Relaxed structures: Fm-3m Ac(100) on Fm-3m TaN(100)

5 cells of Ac(100) on 8 of TaN(100), with [031] along [001]; the film is strained by −1.9% and −1.9% in the plane and +3.4% along its normal. The learned potential PET-MAD placed the film on the substrate, for up to three pairs of terminations. DFT then relaxed up to 6 Å on each side of the interface, with the rest of the substrate held and the rest of the film rigid, and the same atoms of each slab alone.

The interface (Ac25N48Ta48), relaxed in r2SCAN+rVV10:
121
Lattice="6.2063 6.2063 0 -6.2063 6.2063 0 0 0 38.4" pbc="T T F"
N -0.277 3.003 6.615
N 2.826 3.003 6.615
N -3.381 6.106 6.615
N -0.277 6.106 6.615
N 2.826 6.106 6.615
N 5.929 6.106 6.615
N -0.277 9.209 6.615
N 2.826 9.209 6.615
Ta 1.272 1.448 6.976
Ta -1.831 4.551 6.976
Ta 1.272 4.551 6.976
Ta 4.376 4.551 6.976
Ta -1.831 7.654 6.976
Ta 1.272 7.654 6.976
Ta 4.376 7.654 6.976
Ta 1.272 10.757 6.976
Ta -0.238 3.025 8.902
Ta 2.865 3.025 8.902
Ta -3.341 6.128 8.902
Ta -0.238 6.128 8.902
Ta 2.865 6.128 8.902
Ta 5.969 6.128 8.902
Ta -0.238 9.231 8.902
Ta 2.865 9.231 8.902
N 1.314 1.476 9.153
N -1.789 4.58 9.153
N 1.314 4.58 9.153
N 4.418 4.579 9.153
N -1.789 7.683 9.153
N 1.314 7.683 9.153
N 4.418 7.683 9.153
N 1.314 10.786 9.153
N -0.301 3.011 11.156
N 2.802 3.011 11.156
N -3.404 6.114 11.156
N -0.301 6.114 11.156
N 2.802 6.114 11.156
N 5.905 6.114 11.156
N -0.301 9.217 11.156
N 2.802 9.217 11.156
Ta 1.259 1.462 11.368
Ta -1.844 4.565 11.368
Ta 1.259 4.565 11.368
Ta 4.362 4.565 11.368
Ta -1.844 7.668 11.368
Ta 1.259 7.668 11.368
Ta 4.362 7.668 11.368
Ta 1.259 10.771 11.368
Ta -0.022 3.037 13.335
Ta 3.057 3.105 13.322
Ta -3.135 6.126 13.332
Ta 3.092 6.107 13.329
Ta -0.046 6.195 13.338
Ta -0.01 9.225 13.329
Ta 3.058 9.312 13.332
Ta -0.03 12.373 13.35
N -1.57 4.607 13.635
N 1.475 4.622 13.628
N -4.678 7.705 13.613
N -1.632 7.726 13.595
N 1.555 7.691 13.61
N 4.593 7.713 13.582
N -1.556 10.79 13.644
N 1.483 10.815 13.665
N -0.079 2.993 15.641
N 2.968 3.12 15.565
N -3.203 6.113 15.631
N 3.081 6.075 15.611
N -0.123 6.214 15.584
N -0.066 9.189 15.604
N 3.019 9.317 15.562
N 6.1 6.196 15.693
Ta -1.629 4.585 15.842
Ta 1.456 4.618 15.843
Ta -4.661 7.704 15.815
Ta -1.741 7.74 15.804
Ta 1.533 7.712 15.798
Ta 4.469 7.723 15.787
Ta -1.602 10.726 15.858
Ta 1.432 10.799 15.906
Ta 0.013 6.034 17.715
Ta -0.035 3.233 17.826
Ta -3.136 6.038 17.842
Ta 2.853 6.24 17.793
Ta -3.088 9.238 17.796
Ta -0.069 9.338 17.843
Ta 2.915 9.284 17.771
N 4.579 7.75 17.922
Ta -0.047 12.272 17.883
N 1.484 1.506 17.98
N -1.557 7.643 17.963
N 4.509 4.683 18.073
N 1.378 7.73 18.114
N -1.634 4.567 18.201
N 1.571 4.59 18.217
N 1.489 10.805 18.277
Ac -1.801 2.177 20.536
Ac -0.969 7.193 20.51
Ac 1.646 1.722 20.631
Ac 3.82 4.771 20.624
Ac 1.416 10.418 20.87
Ac 0.73 4.095 23.715
Ac 5.83 6.509 23.823
Ac 2.034 7.739 23.8
Ac -2.889 5.369 23.854
Ac -1.709 9.054 23.911
Ac -1.679 2.83 26.597
Ac 3.286 5.312 26.597
Ac -0.437 6.554 26.597
Ac -4.161 7.795 26.597
Ac 0.804 10.277 26.597
Ac 0.796 4.075 29.321
Ac -2.928 5.317 29.321
Ac 5.761 6.558 29.321
Ac 2.037 7.799 29.321
Ac -1.686 9.04 29.321
Ac -1.696 2.838 31.957
Ac 3.269 5.32 31.957
Ac -0.454 6.561 31.957
Ac -4.178 7.803 31.957
Ac 0.787 10.285 31.957

The strained slab of Fm-3m Ac(100) alone (Ac25), relaxed in r2SCAN+rVV10:
25
Lattice="6.2063 6.2063 0 -6.2063 6.2063 0 0 0 24" pbc="T T F"
Ac -1.847 2.955 6.418
Ac 3.118 5.437 6.417
Ac -0.606 6.678 6.417
Ac -4.33 7.919 6.418
Ac 0.636 10.402 6.418
Ac 0.635 4.196 9.155
Ac -3.089 5.437 9.154
Ac 5.6 6.679 9.154
Ac 1.876 7.92 9.154
Ac -1.848 9.161 9.154
Ac -1.848 2.955 11.98
Ac 3.117 5.437 11.98
Ac -0.606 6.678 11.98
Ac -4.33 7.92 11.98
Ac 0.635 10.402 11.98
Ac 0.627 4.2 14.704
Ac -3.097 5.441 14.704
Ac 5.592 6.683 14.704
Ac 1.868 7.924 14.704
Ac -1.855 9.165 14.704
Ac -1.865 2.962 17.34
Ac 3.1 5.445 17.34
Ac -0.623 6.686 17.34
Ac -4.347 7.928 17.34
Ac 0.618 10.41 17.34
